Relaxed structures: P63/mmc NiAs(10-10) on Ia-3 Y2O3(110)

9 cells of NiAs(10-10) on 2 of Y2O3(110), with [1-21-6] along [001]; the film is strained by −0.2% and −1.8% in the plane and +1.1% along its normal. The learned potential PET-MAD placed the film on the substrate, for up to three pairs of terminations. DFT then relaxed up to 6 Å on each side of the interface, with the rest of the substrate held and the rest of the film rigid, and the same atoms of each slab alone.

The interface (72 As, 72 Ni, 120 O and 80 Y atoms), relaxed in r2SCAN+rVV10:
344
Lattice="6.1113 8.6428 0 -12.2227 8.6428 0 0 0 44.8" pbc="T T F"
O 0.858 4.26 7.119
O -2.197 12.902 7.119
O -8.394 10.981 7.182
O 0.773 10.981 7.182
O -2.515 5.924 7.337
Y -7.908 8.86 7.308
Y 1.259 8.86 7.308
O -5.571 14.566 7.337
O -6.718 6.985 7.38
O 2.449 6.985 7.38
Y 1.542 2.227 7.487
Y -4.557 6.529 7.514
Y 4.61 6.529 7.514
Y -1.514 10.87 7.487
O -0.659 1.963 7.689
Y -1.24 4.171 7.661
O -9.955 8.663 7.726
O -0.788 8.663 7.726
O -3.715 10.606 7.689
Y -4.295 12.814 7.661
Y -7.443 5.346 8.828
Y 1.724 5.346 8.828
O -5.128 5.229 9.105
Y -1.715 7.266 9.138
O -3.915 7.834 9.063
O 5.252 7.834 9.063
O -6.97 9.462 9.127
O 2.197 9.462 9.127
O -8.183 13.872 9.105
Y -4.771 15.909 9.138
Y -7.813 11.641 9.218
Y 1.353 11.641 9.218
O 2.087 3.109 9.405
O -2.564 3.384 9.36
O -0.466 5.402 9.361
O -0.969 11.751 9.405
O -5.62 12.027 9.36
O -3.521 14.044 9.361
Y -1.69 1.26 9.465
Y -4.746 9.903 9.465
O -7.11 6.441 10.85
O 2.057 6.441 10.85
O -9.899 8.544 10.775
O -0.732 8.544 10.775
Y -4.788 6.633 10.895
Y 4.379 6.633 10.895
O -0.462 2.312 11.041
O -3.517 10.955 11.041
Y -1.515 4.332 11.113
Y -7.643 8.645 11.128
Y 1.524 8.645 11.128
Y -4.57 12.975 11.113
O -2.58 6.342 11.176
O -5.636 14.985 11.176
Y -10.487 10.668 11.345
Y -1.32 10.668 11.345
O -8.169 10.855 11.345
O 0.998 10.855 11.345
O -5.371 8.72 11.437
O 3.796 8.72 11.437
Y -10.496 7.422 12.735
Y -1.329 7.422 12.735
O -2.583 3.242 12.814
O -5.117 5.587 12.822
O -5.638 11.884 12.814
O -8.173 14.229 12.822
O -0.473 5.26 12.895
O -3.529 13.903 12.895
Y -1.329 1.361 12.978
Y -7.441 5.683 12.978
Y 1.726 5.683 12.978
Y -4.385 10.004 12.978
O 2.061 3.468 13.06
O -8.306 7.841 13.133
O 0.861 7.841 13.133
O -11.361 9.449 13.142
O -2.194 9.449 13.142
O -0.994 12.111 13.06
Y -4.782 3.381 13.221
Y -7.838 12.024 13.221
O -5.25 8.638 14.53
O 3.917 8.638 14.53
Y -1.726 4.462 14.606
O -2.329 6.713 14.611
Y -4.782 13.105 14.606
O -5.385 15.356 14.611
Y 1.528 2.161 14.849
Y -4.583 6.482 14.849
Y 4.583 6.482 14.849
O -8.44 10.482 14.768
O 0.727 10.482 14.768
Y -1.528 10.803 14.849
O -0.727 2.482 14.93
O -3.782 11.125 14.93
O -6.838 6.251 15.087
O 2.329 6.251 15.087
Y -7.441 8.502 15.092
Y 1.726 8.502 15.092
O -3.917 4.326 15.168
O -6.973 12.969 15.168
Y -1.329 0.94 16.477
Y -4.385 9.583 16.477
O 2.194 3.515 16.556
O -0.862 5.123 16.565
O -11.228 9.496 16.638
O -2.061 9.496 16.638
O -0.862 12.158 16.556
O -3.917 13.766 16.565
Y -1.726 7.282 16.72
Y -7.838 11.603 16.72
Y 1.329 11.603 16.72
Y -4.782 15.924 16.72
O -8.694 7.704 16.803
O 0.473 7.704 16.803
O -4.05 7.377 16.876
O 5.117 7.377 16.876
O -6.584 9.722 16.884
O 2.583 9.722 16.884
Y -7.838 5.542 16.963
Y 1.329 5.542 16.963
Y 1.329 2.301 18.348
O -3.782 4.231 18.272
Y -1.726 10.944 18.348
O -6.838 12.874 18.272
O -0.994 2.119 18.354
O -4.05 10.761 18.354
O -6.584 6.624 18.51
O 2.583 6.624 18.51
Y -1.528 4.321 18.591
Y -7.639 8.643 18.591
Y 1.528 8.643 18.591
Y -4.583 12.964 18.591
O -8.694 10.661 18.673
O 0.473 10.661 18.673
Y -4.385 6.342 18.835
O -2.061 6.524 18.829
Y -7.441 14.984 18.835
O -5.117 15.167 18.829
O 0.727 4.412 18.911
O -2.329 13.055 18.911
Y 1.715 11.749 20.23
Y -7.434 11.752 20.211
O -8.714 7.536 20.276
O 0.475 7.565 20.312
O -2.026 9.846 20.293
O -11.252 9.962 20.34
Y -7.418 5.672 20.449
O -6.58 9.564 20.372
O 2.578 9.599 20.366
Y -4.377 9.985 20.44
Y -1.35 1.373 20.478
Y 1.729 5.69 20.474
O 5.098 7.828 20.478
O -2.184 3.558 20.648
O -5.227 5.128 20.631
Y -10.922 7.73 20.638
O -4.035 7.75 20.574
O -5.245 12.142 20.563
O -8.333 13.782 20.595
Y -1.718 7.686 20.727
O -8.527 11.026 22.02
O -2.095 12.896 21.961
Y -7.844 8.744 22.069
Y 1.366 8.814 22.105
O 0.761 11.048 22.135
O -5.42 14.816 22.122
O 0.875 4.392 22.171
Y 1.512 2.17 22.331
Y 4.547 6.507 22.349
O -2.294 6.164 22.373
Y -4.587 6.493 22.377
O -6.805 6.748 22.414
O 2.277 6.832 22.449
Y -1.509 10.78 22.366
O -3.743 10.575 22.491
Y -4.354 12.845 22.501
O -0.737 2.015 22.618
Y -1.31 4.189 22.591
O -10.041 8.688 22.64
O -0.835 8.597 22.768
O -3.861 7.947 23.837
O 5.363 7.983 23.757
O 2.444 9.636 23.842
O -8.328 13.703 23.841
O -6.96 9.482 23.857
O -5.675 11.96 23.905
Y -1.364 13.808 23.892
Y 1.808 5.365 24.033
Y -7.758 11.626 24.028
O -3.45 14.231 24.015
Y -4.782 15.886 23.952
Y -1.863 7.366 24.232
Y -4.927 9.866 24.199
O -5.038 5.113 24.316
Y 1.239 11.437 24.334
O -0.909 11.707 24.267
Y 4.449 9.775 24.439
O 2.039 3.048 24.468
O -2.423 3.458 24.505
O -0.551 5.343 24.573
As -1.475 4.313 25.842
As -4.788 5.485 26.163
As 1.851 2.908 26.307
As 0.035 9.202 26.328
As 3.167 7.683 26.39
As -8.256 6.117 26.619
As -3.365 9.702 26.582
As -6.833 10.925 26.715
As -5.575 16.058 26.666
Ni -0.28 2.696 27.123
Ni -2.705 5.781 27.141
Ni -3.965 3.646 27.465
Ni 1.037 4.786 27.503
Ni -6.204 6.868 27.479
Ni 1.063 7.404 27.458
Ni -1.762 8.164 27.48
Ni 4.95 8.886 27.521
Ni 2.151 9.607 27.464
Ni -8.923 10.183 27.536
Ni -8.493 12.618 27.536
Ni -0.484 13.069 27.495
Ni -9.599 7.796 27.627
Ni -5.43 9.239 27.626
Ni -1.556 10.682 27.583
Ni -4.645 11.568 27.611
Ni -4.316 14.124 27.6
Ni -7.397 14.993 27.59
As -2.22 2.206 28.277
As -0.714 6.216 28.305
As -3.982 7.528 28.344
As -2.675 12.562 28.35
As 2.724 5.879 28.444
As -7.528 8.541 28.418
As -11.138 9.5 28.358
As 0.517 11.153 28.433
As -6.284 13.121 28.367
As 0.247 3.648 29.409
As -3.156 4.747 29.402
As -6.485 5.682 29.502
As 5.02 7.62 29.549
As 1.601 8.506 29.501
As -1.796 9.411 29.529
As -8.62 11.373 29.547
As -5.135 10.453 29.597
As -3.845 15.244 29.59
Ni 3.63 9.283 30.441
Ni -1.817 3.021 30.511
Ni -5.17 3.947 30.469
Ni 2.267 4.448 30.492
Ni -1.085 5.372 30.515
Ni -0.421 7.758 30.471
Ni -3.827 8.742 30.543
Ni -3.104 11.156 30.54
Ni -6.555 12.117 30.539
Ni -2.436 13.568 30.527
Ni -5.88 14.522 30.535
Ni -4.482 6.362 30.586
Ni 2.987 6.863 30.597
Ni -7.892 7.327 30.556
Ni -11.283 8.296 30.559
Ni -7.204 9.715 30.56
Ni 0.241 10.17 30.594
Ni -10.632 10.681 30.589
As -0.426 1.317 31.584
As 0.933 6.118 31.584
As -2.463 7.078 31.584
As -5.858 8.039 31.584
As -9.253 8.999 31.584
As 2.291 10.919 31.584
As -1.105 11.88 31.584
As -4.5 12.84 31.584
As -7.895 13.8 31.584
As 1.951 3.238 32.594
As -1.444 4.198 32.594
As -4.839 5.158 32.594
As -8.235 6.119 32.594
As 3.309 8.039 32.594
As -0.086 8.999 32.594
As -3.481 9.96 32.594
As -6.877 10.92 32.594
As -5.518 15.722 32.594
Ni -0.085 2.523 33.652
Ni -3.481 3.484 33.652
Ni 0.593 4.912 33.65
Ni -2.802 5.872 33.65
Ni -6.197 6.833 33.65
Ni 1.273 7.325 33.652
Ni -9.593 7.793 33.65
Ni -2.122 8.285 33.652
Ni 5.346 8.753 33.65
Ni -5.518 9.246 33.652
Ni 1.951 9.714 33.65
Ni -8.913 10.206 33.652
Ni -1.444 10.674 33.65
Ni -4.839 11.634 33.65
Ni -8.235 12.595 33.65
Ni -0.764 13.087 33.652
Ni -4.16 14.047 33.652
Ni -7.555 15.007 33.652
As -2.124 1.797 34.651
As 2.63 5.638 34.651
As -0.766 6.598 34.651
As -4.161 7.559 34.651
As -7.556 8.519 34.651
As -10.951 9.479 34.651
As 0.593 11.4 34.651
As -2.803 12.36 34.651
As -6.198 13.32 34.651
As 0.254 3.716 35.802
As -3.141 4.676 35.802
As -6.536 5.636 35.802
As 5.008 7.557 35.802
As 1.612 8.517 35.802
As -1.783 9.477 35.802
As -5.178 10.438 35.802
As -8.573 11.398 35.802
As -3.82 15.239 35.802
Ni -1.794 2.957 36.646
Ni -5.189 3.917 36.646
Ni 2.302 4.472 36.642
Ni -1.093 5.432 36.642
Ni -4.488 6.393 36.642
Ni 2.959 6.798 36.646
Ni -7.883 7.353 36.642
Ni -0.436 7.759 36.646
Ni -11.279 8.313 36.642
Ni -3.831 8.719 36.646
Ni 3.66 9.274 36.642
Ni -7.226 9.679 36.646
Ni 0.265 10.234 36.642
Ni -10.621 10.64 36.646
Ni -3.13 11.194 36.642
Ni -6.526 12.154 36.642
Ni -2.473 13.521 36.646
Ni -5.868 14.481 36.646
As -0.426 1.312 37.73
As 0.932 6.113 37.73
As -2.463 7.074 37.73
As -5.858 8.034 37.73
As -9.254 8.994 37.73
As 2.29 10.915 37.73
As -1.105 11.875 37.73
As -4.5 12.835 37.73
As -7.896 13.796 37.73

The strained slab of P63/mmc NiAs(10-10) alone (72 As and 72 Ni atoms), relaxed in r2SCAN+rVV10:
144
Lattice="6.1113 8.6428 0 -12.2227 8.6428 0 0 0 25.6" pbc="T T F"
As 1.983 3.583 7.142
As 3.274 7.792 7.09
As -3.458 10.208 7.09
As -2.16 14.405 7.14
As -1.506 3.91 7.16
As -4.784 5.43 7.16
As -0.101 8.986 7.219
As -6.962 10.729 7.207
As -5.443 15.891 7.212
Ni -3.67 3.576 8.235
Ni -2.62 5.764 8.236
Ni -9.192 10.334 8.25
Ni 0.225 2.486 8.266
Ni 0.311 4.978 8.263
Ni -6.516 6.856 8.268
Ni 1.248 7.377 8.255
Ni -9.321 7.652 8.252
Ni -2.455 8.394 8.274
Ni 5.112 8.773 8.266
Ni -5.28 9.21 8.266
Ni 2.263 9.597 8.275
Ni -1.428 10.61 8.256
Ni -4.957 11.633 8.262
Ni -8.168 12.548 8.264
Ni -0.49 13.008 8.262
Ni -4.223 14.077 8.268
Ni -7.467 14.999 8.263
As 2.58 5.609 9.023
As -2.765 12.37 9.024
As -1.998 2.051 9.073
As -0.816 6.856 9.108
As -4.295 7.284 9.074
As -7.496 8.804 9.052
As -11.013 9.184 9.053
As 0.634 11.134 9.112
As -6.201 13.325 9.206
As 0.277 3.746 10.259
As -3.145 4.67 10.271
As -6.57 5.594 10.258
As 4.967 7.544 10.267
As 1.654 8.508 10.273
As -1.834 9.476 10.273
As -5.148 10.441 10.268
As -8.605 11.406 10.271
As -3.795 15.225 10.272
Ni -1.772 2.998 11.284
Ni -5.182 3.929 11.254
Ni 2.298 4.447 11.291
Ni -1.108 5.414 11.254
Ni -4.52 6.344 11.284
Ni 2.968 6.822 11.314
Ni -7.882 7.311 11.282
Ni -0.434 7.809 11.281
Ni -11.293 8.264 11.263
Ni -3.832 8.744 11.3
Ni 3.652 9.243 11.299
Ni -7.222 9.724 11.265
Ni 0.255 10.177 11.281
Ni -10.63 10.675 11.283
Ni -3.147 11.166 11.31
Ni -6.537 12.113 11.287
Ni -2.479 13.54 11.296
Ni -5.863 14.518 11.293
As -0.429 1.311 12.326
As 0.929 6.112 12.326
As -2.466 7.073 12.326
As -5.862 8.033 12.326
As -9.257 8.993 12.326
As 2.287 10.914 12.326
As -1.108 11.874 12.326
As -4.503 12.835 12.326
As -7.899 13.795 12.326
As 1.947 3.232 13.336
As -1.448 4.192 13.336
As -4.843 5.153 13.336
As -8.238 6.113 13.336
As 3.305 8.034 13.336
As -0.09 8.994 13.336
As -3.485 9.954 13.336
As -6.88 10.914 13.336
As -5.522 15.716 13.336
Ni -0.089 2.518 14.394
Ni -3.484 3.478 14.394
Ni 0.589 4.907 14.392
Ni -2.806 5.867 14.392
Ni -6.201 6.827 14.392
Ni 1.269 7.319 14.394
Ni -9.596 7.787 14.392
Ni -2.126 8.28 14.394
Ni 5.343 8.748 14.392
Ni -5.521 9.24 14.394
Ni 1.947 9.708 14.392
Ni -8.916 10.2 14.394
Ni -1.448 10.668 14.392
Ni -4.843 11.629 14.392
Ni -8.238 12.589 14.392
Ni -0.768 13.081 14.394
Ni -4.163 14.041 14.394
Ni -7.558 15.002 14.394
As -2.127 1.791 15.393
As 2.626 5.632 15.393
As -0.769 6.593 15.393
As -4.164 7.553 15.393
As -7.56 8.513 15.393
As -10.955 9.473 15.393
As 0.589 11.394 15.393
As -2.806 12.354 15.393
As -6.202 13.315 15.393
As 0.251 3.71 16.544
As -3.144 4.67 16.544
As -6.54 5.631 16.544
As 5.004 7.551 16.544
As 1.609 8.511 16.544
As -1.786 9.472 16.544
As -5.181 10.432 16.544
As -8.577 11.392 16.544
As -3.823 15.234 16.544
Ni -1.798 2.952 17.387
Ni -5.193 3.912 17.387
Ni 2.298 4.466 17.384
Ni -1.097 5.427 17.384
Ni -4.492 6.387 17.384
Ni 2.956 6.793 17.387
Ni -7.887 7.347 17.384
Ni -0.44 7.753 17.387
Ni -11.282 8.308 17.384
Ni -3.835 8.713 17.387
Ni 3.656 9.268 17.384
Ni -7.23 9.674 17.387
Ni 0.261 10.228 17.384
Ni -10.625 10.634 17.387
Ni -3.134 11.188 17.384
Ni -6.529 12.149 17.384
Ni -2.477 13.515 17.387
Ni -5.872 14.475 17.387
As -0.43 1.306 18.471
As 0.928 6.108 18.471
As -2.467 7.068 18.471
As -5.862 8.028 18.471
As -9.257 8.989 18.471
As 2.286 10.909 18.471
As -1.109 11.87 18.471
As -4.504 12.83 18.471
As -7.899 13.79 18.471

The interface (72 As, 72 Ni, 120 O and 80 Y atoms), relaxed in r2SCAN+rVV10:
344
Lattice="6.1113 8.6428 0 -12.2227 8.6428 0 0 0 44.8" pbc="T T F"
O -5.24 5.138 7.25
Y 1.737 5.123 7.209
O -3.744 8.007 7.176
O 5.423 8.007 7.176
O -7.068 9.467 7.162
O 2.099 9.467 7.162
O -8.296 13.781 7.25
Y -1.319 13.765 7.209
O -0.431 5.522 7.372
Y -1.753 7.263 7.424
Y -7.842 11.571 7.41
Y 1.325 11.571 7.41
O -3.487 14.165 7.372
Y -4.809 15.906 7.424
O 2.05 3.072 7.496
O -1.006 11.714 7.496
O -2.675 3.271 7.558
Y -4.915 9.826 7.583
Y 4.252 9.826 7.583
O -5.731 11.913 7.558
Y -4.772 6.605 8.788
Y 4.395 6.605 8.788
O -9.924 8.548 8.788
O -0.757 8.548 8.788
O -7.128 6.404 8.919
O 2.039 6.404 8.919
Y -1.496 4.283 9.039
Y -4.552 12.926 9.039
O -0.489 2.272 9.073
Y -7.665 8.625 9.106
Y 1.502 8.625 9.106
O -3.545 10.914 9.073
O -2.563 6.33 9.194
O -5.618 14.972 9.194
O -5.429 8.737 9.441
O 3.738 8.737 9.441
Y -10.536 10.656 9.391
Y -1.369 10.656 9.391
O -8.204 10.816 9.434
O 0.963 10.816 9.434
O -5.1 5.609 10.831
Y -1.328 7.403 10.805
O -8.156 14.252 10.831
Y -4.384 16.046 10.805
O -2.573 3.25 10.852
O -0.473 5.261 10.936
O -5.628 11.893 10.852
O -3.529 13.904 10.936
Y -1.347 1.367 11.015
Y -7.439 5.679 11.035
Y 1.728 5.679 11.035
Y -4.403 10.01 11.015
O 2.052 3.471 11.101
O -1.004 12.114 11.101
O -8.332 7.836 11.177
O 0.835 7.836 11.177
O -11.372 9.431 11.191
O -2.205 9.431 11.191
Y -4.769 3.394 11.256
Y -7.825 12.037 11.256
Y -1.726 4.462 12.641
O -2.329 6.713 12.646
O -5.25 8.638 12.565
O 3.917 8.638 12.565
Y -4.782 13.105 12.641
O -5.385 15.356 12.646
O -8.44 10.482 12.803
O 0.727 10.482 12.803
Y 1.528 2.161 12.884
Y -4.583 6.482 12.884
Y 4.583 6.482 12.884
Y -1.528 10.803 12.884
O -0.727 2.482 12.966
O -3.782 11.125 12.966
O -6.838 6.251 13.122
O 2.329 6.251 13.122
Y -7.441 8.502 13.127
Y 1.726 8.502 13.127
O -3.917 4.326 13.203
O -6.973 12.969 13.203
Y -1.329 0.94 14.512
Y -4.385 9.583 14.512
O 2.194 3.515 14.592
O -0.862 5.123 14.6
O -0.862 12.158 14.592
O -3.917 13.766 14.6
O -11.228 9.496 14.673
O -2.061 9.496 14.673
Y -1.726 7.282 14.755
O -8.694 7.704 14.838
O 0.473 7.704 14.838
Y -7.838 11.603 14.755
Y 1.329 11.603 14.755
Y -4.782 15.924 14.755
O -4.05 7.377 14.911
O 5.117 7.377 14.911
O -6.584 9.722 14.919
O 2.583 9.722 14.919
Y -7.838 5.542 14.999
Y 1.329 5.542 14.999
O -3.782 4.231 16.308
O -6.838 12.874 16.308
O -0.994 2.119 16.389
Y 1.329 2.301 16.384
O -4.05 10.761 16.389
Y -1.726 10.944 16.384
O -6.584 6.624 16.545
O 2.583 6.624 16.545
Y -1.528 4.321 16.627
Y -7.639 8.643 16.627
Y 1.528 8.643 16.627
Y -4.583 12.964 16.627
O -8.694 10.661 16.708
O 0.473 10.661 16.708
O 0.727 4.412 16.946
Y -4.385 6.342 16.87
O -2.061 6.524 16.865
O -2.329 13.055 16.946
Y -7.441 14.984 16.87
O -5.117 15.167 16.865
Y -4.385 3.101 18.255
O -8.694 7.563 18.334
O 0.473 7.563 18.334
O -11.228 9.908 18.342
O -2.061 9.908 18.342
Y -7.441 11.743 18.255
O -6.584 9.582 18.415
O 2.583 9.582 18.415
Y -1.329 1.361 18.498
Y -7.441 5.683 18.498
Y 1.726 5.683 18.498
Y -4.385 10.004 18.498
O -4.05 7.79 18.58
O 5.117 7.79 18.58
O -2.194 3.52 18.653
O -5.25 5.128 18.662
Y -10.893 7.703 18.741
Y -1.726 7.703 18.741
O -5.25 12.163 18.653
O -8.306 13.77 18.662
O 0.828 4.326 20.026
Y -7.864 8.788 20.115
Y 1.328 8.781 20.147
O -8.465 11.025 20.085
O -2.138 12.949 20.096
O 0.757 11.051 20.166
Y 1.519 2.156 20.342
O -2.329 6.154 20.309
Y 4.585 6.487 20.342
O -5.385 14.796 20.282
Y -4.576 6.498 20.388
O 2.336 6.82 20.42
Y -1.522 10.764 20.405
O -6.849 6.796 20.485
O -0.765 1.92 20.603
Y -1.33 4.179 20.605
O -10.063 8.649 20.64
O -3.763 10.568 20.576
Y -4.351 12.821 20.566
O -0.85 8.623 20.678
Y -7.41 5.248 22.024
Y 1.741 5.272 21.971
O -6.942 9.475 22.01
O -3.876 7.814 22.109
O 5.161 7.85 22.111
O -8.184 13.826 22.096
O -5.144 5.227 22.207
O 2.116 9.463 22.2
Y -7.81 11.631 22.187
Y 1.345 11.649 22.247
O 2.093 3.077 22.312
Y -1.718 7.245 22.324
O -5.596 12.044 22.271
Y -4.813 15.919 22.271
O -2.573 3.388 22.375
O -0.448 5.349 22.431
O -0.915 11.713 22.439
O -3.465 14.084 22.389
Y -1.722 1.253 22.508
Y -4.733 9.849 22.522
O -9.8 8.596 23.543
O 2.098 6.593 23.672
O -0.756 8.756 23.652
O -0.366 2.304 23.803
Y 4.345 6.605 23.761
O -3.388 11.082 23.753
Y -4.677 6.685 23.922
Y -4.554 12.993 23.91
O -5.782 14.734 23.913
O -2.646 6.048 24.024
Y -7.594 8.769 24.005
Y -1.41 4.278 24.054
Y 1.379 8.538 24.088
Y -10.421 10.552 24.108
O -7.045 6.271 24.243
O -8.201 10.852 24.17
O -5.449 8.669 24.259
Y -1.4 10.669 24.327
O 3.675 8.781 24.538
O 0.985 10.939 24.46
As -7.147 5.88 26.077
As 1.341 11.704 26.108
As -0.476 6.303 26.34
As -3.025 8.727 26.331
As 3.669 9.066 26.329
As 1.071 3.261 26.555
As -8.961 8.923 26.618
As -4.654 11.846 26.564
As -7.013 14.562 26.554
Ni -0.659 12.425 27.13
Ni -2.807 2.521 27.245
Ni -5.083 5.595 27.295
Ni -0.947 4.251 27.43
Ni -2.611 6.615 27.424
Ni -8.904 6.721 27.436
Ni -6.786 7.971 27.42
Ni -0.922 8.401 27.396
Ni 1.502 9.464 27.371
Ni -2.629 10.815 27.446
Ni 3.225 7.023 27.497
Ni 5.441 8.116 27.502
Ni -4.866 9.744 27.534
Ni -10.973 9.751 27.541
Ni -4.894 13.992 27.546
Ni 1.327 5.284 27.611
Ni -8.988 11.173 27.573
Ni -6.767 12.41 27.574
As -0.773 1.889 28.326
As -3.105 4.569 28.321
As -4.667 7.567 28.33
As -6.991 10.198 28.327
As -0.483 10.449 28.309
As -2.775 13.116 28.277
As 1.098 7.446 28.374
As -8.783 13.39 28.351
As -4.743 16.184 28.38
As -5.907 4.617 29.331
As -1.769 7.512 29.449
As 2.359 10.398 29.403
As 0.187 4.58 29.505
As -7.869 7.434 29.461
As 4.346 7.535 29.504
As -3.769 10.386 29.497
As -5.832 13.242 29.545
As -9.923 10.403 29.55
Ni -1.817 5.351 30.44
Ni 0.256 2.443 30.512
Ni -3.847 3.918 30.49
Ni 2.287 3.926 30.491
Ni -5.83 6.753 30.465
Ni 0.251 6.771 30.528
Ni -9.91 8.205 30.505
Ni -3.807 8.221 30.517
Ni 2.288 8.234 30.482
Ni -7.876 9.625 30.493
Ni -1.748 9.654 30.48
Ni 4.337 9.673 30.528
Ni -5.839 11.075 30.489
Ni 0.287 11.092 30.462
Ni -3.789 12.539 30.496
Ni -7.882 13.987 30.521
Ni -1.772 13.964 30.534
Ni -5.843 15.427 30.512
As -1.773 3.174 31.544
As -3.811 6.055 31.544
As 2.301 6.055 31.544
As -11.959 8.936 31.544
As -5.848 8.936 31.544
As 0.264 8.936 31.544
As -7.885 11.817 31.544
As -1.773 11.817 31.544
As -3.811 14.698 31.544
As 1.283 3.175 32.554
As -6.866 6.055 32.554
As -0.754 6.055 32.554
As -8.903 8.936 32.554
As -2.792 8.936 32.554
As 3.32 8.936 32.554
As -4.829 11.817 32.554
As 1.283 11.817 32.554
As -6.866 14.698 32.554
Ni -2.797 2.452 33.611
Ni -0.749 3.897 33.613
Ni -4.834 5.333 33.611
Ni 1.277 5.333 33.611
Ni -8.897 6.778 33.613
Ni -2.786 6.778 33.613
Ni 3.325 6.778 33.613
Ni -6.872 8.214 33.611
Ni -0.76 8.214 33.611
Ni 5.351 8.214 33.611
Ni -10.934 9.659 33.613
Ni -4.823 9.659 33.613
Ni 1.288 9.659 33.613
Ni -8.909 11.095 33.611
Ni -2.797 11.095 33.611
Ni -6.86 12.54 33.613
Ni -0.749 12.54 33.613
Ni -4.834 13.976 33.611
As -0.755 1.734 34.611
As -2.792 4.614 34.611
As -4.829 7.495 34.611
As 1.282 7.495 34.611
As -6.866 10.376 34.611
As -0.755 10.376 34.611
As -8.903 13.257 34.611
As -2.792 13.257 34.611
As -4.829 16.138 34.611
As -5.85 4.615 35.763
As 0.262 4.615 35.763
As -7.887 7.496 35.763
As -1.775 7.496 35.763
As 4.336 7.496 35.763
As -9.924 10.377 35.763
As -3.812 10.377 35.763
As 2.299 10.377 35.763
As -5.85 13.258 35.763
Ni 0.23 2.431 36.606
Ni -3.782 3.917 36.602
Ni 2.329 3.917 36.602
Ni -1.808 5.312 36.606
Ni -5.819 6.798 36.602
Ni 0.292 6.798 36.602
Ni -9.956 8.193 36.606
Ni -3.845 8.193 36.606
Ni 2.267 8.193 36.606
Ni -7.856 9.679 36.602
Ni -1.745 9.679 36.602
Ni 4.367 9.679 36.602
Ni -5.882 11.074 36.606
Ni 0.23 11.074 36.606
Ni -3.782 12.56 36.602
Ni -7.919 13.955 36.606
Ni -1.808 13.955 36.606
Ni -5.819 15.441 36.602
As -1.778 3.172 37.69
As -3.815 6.053 37.69
As 2.297 6.053 37.69
As -11.963 8.934 37.69
As -5.852 8.934 37.69
As 0.259 8.934 37.69
As -7.889 11.815 37.69
As -1.778 11.815 37.69
As -3.815 14.696 37.69
